Relaxed structures: Fm-3m RbI(100) on Fm-3m CaO(100)

2 cells of RbI(100) on 5 of CaO(100), with [010] along [01-3]; the film is strained by +3.6% and +3.6% in the plane and −0.5% along its normal. The learned potential PET-MAD placed the film on the substrate, for up to three pairs of terminations. DFT then relaxed up to 6 Å on each side of the interface, with the rest of the substrate held and the rest of the film rigid, and the same atoms of each slab alone.

The interface (40 Ca, 10 I, 40 O and 10 Rb atoms), relaxed in r2SCAN+rVV10:
100
Lattice="3.3892 6.7783 0 -6.7783 3.3892 0 0 0 48" pbc="T T F"
Ca -1.694 1.692 6.667
O -3.39 3.386 6.698
O -0.001 3.386 6.698
Ca -5.083 5.081 6.667
Ca -1.694 5.081 6.667
Ca 1.696 5.081 6.667
O -3.39 6.775 6.698
O -0.001 6.775 6.698
O 3.389 6.775 6.698
Ca -1.694 8.47 6.667
O -1.695 1.694 9.043
Ca -6.778 3.388 9.033
Ca -3.389 3.388 9.033
Ca 0.001 3.388 9.033
O -5.085 5.084 9.043
O -1.695 5.084 9.043
O 1.694 5.084 9.043
Ca -3.389 6.777 9.033
Ca 0.001 6.777 9.033
O -1.695 8.473 9.043
O 0 0 11.425
Ca -1.695 1.695 11.425
O -3.389 3.389 11.425
O 0 3.389 11.425
Ca -5.084 5.084 11.425
Ca -1.695 5.084 11.425
Ca 1.695 5.084 11.425
O -3.389 6.778 11.425
O 0 6.778 11.425
Ca -1.695 8.473 11.425
Ca 0 0 13.821
O -1.695 1.695 13.821
Ca -3.389 3.389 13.821
Ca 0 3.389 13.821
O -5.084 5.084 13.821
O -1.695 5.084 13.821
O 1.695 5.084 13.821
Ca -3.389 6.778 13.821
Ca 0 6.778 13.821
O -1.695 8.473 13.821
O 0 0 16.218
Ca -1.695 1.695 16.218
O -3.389 3.389 16.218
O 0 3.389 16.218
Ca -5.084 5.084 16.218
Ca -1.695 5.084 16.218
Ca 1.695 5.084 16.218
O -3.389 6.778 16.218
O 0 6.778 16.218
Ca -1.695 8.473 16.218
Ca 0 0 18.614
O -1.695 1.695 18.614
Ca -3.389 3.389 18.614
Ca 0 3.389 18.614
O -5.084 5.084 18.614
O -1.695 5.084 18.614
O 1.695 5.084 18.614
Ca -3.389 6.778 18.614
Ca 0 6.778 18.614
O -1.695 8.473 18.614
O 0.003 0.013 21.031
Ca -1.684 1.691 21.03
O -3.388 3.389 21.015
O -0.002 3.377 21.032
Ca -5.094 5.088 21.027
Ca -1.696 5.071 20.984
Ca 1.695 5.085 21.004
O -3.398 6.78 20.989
O 0.01 6.777 20.993
Ca -1.691 8.485 20.982
O -1.726 5.097 23.275
O 1.698 5.085 23.333
Ca -0.025 6.749 23.309
Ca -3.364 6.806 23.298
O -1.665 8.457 23.27
O -1.714 1.666 23.445
Ca -3.391 3.389 23.368
Ca -0.015 3.414 23.441
O -5.061 5.114 23.432
Ca -3.368 10.143 23.437
I -0.724 4.308 26.723
Rb -4.288 5.843 26.676
Rb 1.027 7.773 26.666
I -2.534 9.31 26.721
Rb -0.746 4.27 30.34
I -4.156 5.921 30.31
I 0.936 7.666 30.309
Rb -2.474 9.316 30.339
I -0.75 4.245 33.962
Rb -4.139 5.94 33.962
Rb 0.945 7.634 33.962
I -2.445 9.329 33.962
Rb -0.739 4.253 37.611
I -4.147 5.938 37.606
I 0.937 7.632 37.606
Rb -2.434 9.337 37.611
Rb -4.139 5.939 41.225
Rb 0.945 7.634 41.225
I -0.752 4.243 41.265
I -2.446 9.327 41.265

The strained slab of Fm-3m RbI(100) alone (10 I and 10 Rb atoms), relaxed in r2SCAN+rVV10:
20
Lattice="3.3892 6.7783 0 -6.7783 3.3892 0 0 0 28" pbc="T T F"
I -0.76 4.239 6.684
Rb -4.147 5.934 6.745
I -2.443 9.316 6.692
Rb 0.951 7.623 6.752
Rb -0.732 4.224 10.351
I -4.126 5.928 10.364
I 0.958 7.62 10.367
Rb -2.434 9.312 10.36
I -0.73 4.236 14.013
Rb -4.12 5.931 14.013
Rb 0.964 7.625 14.013
I -2.425 9.32 14.013
Rb -0.72 4.244 17.662
I -4.127 5.928 17.657
I 0.957 7.623 17.657
Rb -2.414 9.328 17.662
I -0.732 4.234 21.316
Rb -4.12 5.93 21.276
Rb 0.964 7.625 21.276
I -2.427 9.318 21.316
